Relaxed structures: Fm-3m HfB12(100) on Fm-3m MgS(100)

1 cell of HfB12(100) on 2 of MgS(100), with [01-1] along [001]; the film is strained by −0.5% and −0.5% in the plane and +0.4% along its normal. The learned potential PET-MAD placed the film on the substrate, for up to three pairs of terminations. DFT then relaxed up to 6 Å on each side of the interface, with the rest of the substrate held and the rest of the film rigid, and the same atoms of each slab alone.

The interface (36 B, 3 Hf, 14 Mg and 14 S atoms), relaxed in r2SCAN+rVV10:
67
Lattice="3.6629 3.6629 0 -3.6629 3.6629 0 0 0 40.96" pbc="T T F"
S -1.833 5.491 6.674
S 1.83 5.491 6.674
Mg -0.003 3.662 6.858
Mg 3.66 3.662 6.858
Mg 1.831 1.831 9.286
Mg 1.831 5.494 9.286
S -0.001 3.66 9.366
S -0.001 7.323 9.366
Mg 0 0 11.93
S -1.831 1.832 11.93
S 1.831 1.831 11.93
Mg 0 3.663 11.93
S 0 0 14.52
Mg -1.831 1.831 14.52
Mg 1.831 1.831 14.52
S 0 3.663 14.52
Mg 0 0 17.11
S -1.831 1.831 17.11
S 1.831 1.831 17.11
Mg 0 3.663 17.11
S -0.001 0.022 19.719
Mg -1.84 1.857 19.663
Mg 1.837 1.857 19.661
S -0.001 3.692 19.718
S -1.716 1.886 22.274
S 1.715 1.886 22.271
Mg 0 7.323 22.422
Mg -0.001 3.773 22.453
B -1.468 5.58 24.189
B 1.45 5.58 24.188
B -0.008 4.764 24.642
B -0.008 6.405 24.632
B -0.963 1.922 25.326
B 0.942 1.922 25.324
B -0.01 0.482 25.585
B -0.01 3.361 25.579
B -1.282 3.119 26.764
B 1.263 3.113 26.765
B -2.394 4.396 26.765
B 2.376 4.391 26.766
Hf -0.01 5.586 26.988
B -0.01 0.682 28.02
B -1.285 1.924 28.032
B 1.262 1.923 28.036
B -0.01 3.156 28.031
B -0.01 4.337 29.255
B -1.254 5.583 29.255
B 1.235 5.584 29.255
B -0.011 6.83 29.256
Hf -0.008 1.923 30.493
B -2.453 3.153 30.532
B 2.435 3.161 30.526
B -1.29 4.35 30.5
B 1.27 4.359 30.5
B -0.012 4.295 31.691
B -1.278 5.559 31.777
B 1.254 5.554 31.797
B -0.013 6.807 31.822
B -0.007 3.081 32.856
B -1.291 1.9 33.108
B 1.258 1.883 33.083
B -0.003 0.512 33.191
Hf -0.03 5.476 33.81
B -2.206 4.221 34.133
B 2.157 4.162 34.066
B -0.901 3.194 34.343
B 0.869 3.151 34.353

The strained slab of Fm-3m HfB12(100) alone (36 B and 3 Hf atoms), relaxed in r2SCAN+rVV10:
39
Lattice="3.6629 3.6629 0 -3.6629 3.6629 0 0 0 23.04" pbc="T T F"
B -0.012 4.799 6.61
B -1.397 5.627 6.624
B 1.372 5.628 6.625
B -0.013 6.465 6.639
B -0.935 1.973 7.471
B 0.91 1.973 7.47
B -0.012 0.524 7.645
B -0.012 3.42 7.63
B -1.253 3.203 8.862
B 1.23 3.202 8.863
B -2.42 4.416 8.862
B 2.397 4.416 8.863
Hf -0.011 5.648 9.165
B -1.294 1.979 10.111
B 1.269 1.977 10.113
B -0.012 0.756 10.155
B -0.011 3.185 10.171
B -0.012 4.393 11.338
B -1.256 5.639 11.338
B 1.233 5.641 11.338
B -0.013 6.887 11.34
Hf -0.009 1.98 12.577
B -2.454 3.21 12.615
B 2.433 3.218 12.609
B -1.292 4.407 12.584
B 1.269 4.416 12.584
B -0.014 4.352 13.774
B -1.28 5.615 13.861
B 1.252 5.611 13.88
B -0.014 6.864 13.906
B -0.009 3.137 14.94
B 1.256 1.939 15.167
B -1.292 1.956 15.192
B -0.004 0.569 15.274
Hf -0.032 5.532 15.893
B 2.155 4.218 16.149
B -2.208 4.278 16.216
B 0.867 3.207 16.436
B -0.902 3.251 16.427

The interface (36 B, 3 Hf, 14 Mg and 14 S atoms), relaxed in r2SCAN+rVV10:
67
Lattice="3.6629 3.6629 0 -3.6629 3.6629 0 0 0 40.96" pbc="T T F"
S -1.833 5.491 6.578
S 1.83 5.491 6.578
Mg -0.003 3.662 6.761
Mg 3.66 3.662 6.761
Mg 1.831 1.831 9.189
Mg 1.831 5.494 9.189
S -0.001 3.66 9.269
S -0.001 7.323 9.269
Mg 0 0 11.833
S -1.831 1.832 11.833
S 1.831 1.831 11.833
Mg 0 3.663 11.833
S 0 0 14.423
Mg -1.831 1.831 14.423
Mg 1.831 1.831 14.423
S 0 3.663 14.423
Mg 0 0 17.013
S -1.831 1.831 17.013
S 1.831 1.831 17.013
Mg 0 3.663 17.013
Mg -1.829 1.869 19.604
S 0.023 3.673 19.605
S 3.641 3.671 19.606
Mg -1.832 5.478 19.589
S -1.833 5.451 22.074
Mg 0.069 3.68 22.195
Mg 3.596 3.673 22.198
S -1.826 1.944 22.364
B 0.948 3.377 24.793
B 2.765 3.374 24.79
B 0.384 0.757 24.996
B -0.336 4.422 24.99
Hf -1.808 2.034 25.111
B -1.806 4.384 25.884
B 0.57 2.098 25.998
B -0.521 5.758 26.001
B 1.858 3.264 26.253
B -0.564 2.116 27.282
B -1.806 3.371 27.255
B 0.615 5.778 27.283
B 1.857 4.503 27.387
B -3.012 3.388 28.548
B -0.6 3.387 28.548
B -0.524 0.922 28.585
B 0.576 4.584 28.585
Hf 1.857 2.167 28.733
B -0.558 2.15 29.845
B -1.806 3.394 29.844
B 1.857 4.569 29.846
B 0.61 5.814 29.844
B 1.859 3.38 31.045
B -1.804 4.58 31.046
B 0.601 2.15 31.05
B -0.545 5.813 31.052
Hf -1.806 2.147 32.069
B 0.596 0.938 32.318
B 0.597 3.359 32.319
B 3.117 3.362 32.319
B -0.543 4.602 32.318
B 1.856 3.598 33.524
B -1.805 4.359 33.519
B 0.947 2.147 33.727
B -0.891 5.812 33.726
B -1.802 2.974 34.49
B 1.856 4.986 34.497
B -0.404 2.141 34.577
B 0.459 5.812 34.581

The strained slab of Fm-3m HfB12(100) alone (36 B and 3 Hf atoms), relaxed in r2SCAN+rVV10:
39
Lattice="3.6629 3.6629 0 -3.6629 3.6629 0 0 0 23.04" pbc="T T F"
B -2.715 4.585 6.607
B -0.9 4.597 6.603
B 0.391 3.54 6.83
B 3.316 3.521 6.819
Hf -1.815 2.281 7.057
B 1.855 3.573 7.74
B 0.576 2.199 7.839
B -0.537 5.865 7.852
B -1.809 4.701 8.084
B -0.556 2.182 9.133
B 1.856 4.587 9.113
B 0.602 5.845 9.141
B -1.807 3.456 9.221
B -0.596 0.922 10.406
B -3.082 3.384 10.437
B -0.529 3.379 10.436
B 0.649 4.579 10.408
Hf 1.86 2.138 10.574
B -0.558 2.156 11.705
B -1.806 3.4 11.705
B 1.857 4.575 11.706
B 0.61 5.82 11.704
B 0.601 2.156 12.911
B 1.859 3.386 12.905
B -1.804 4.586 12.906
B -0.545 5.819 12.912
Hf -1.806 2.153 13.929
B 0.596 0.944 14.178
B 0.597 3.365 14.179
B 3.117 3.368 14.18
B -0.543 4.608 14.178
B 1.856 3.604 15.384
B -1.805 4.365 15.379
B 0.947 2.153 15.587
B -0.891 5.818 15.586
B -1.801 2.98 16.35
B -0.404 2.147 16.437
B 1.856 4.992 16.357
B 0.459 5.818 16.442
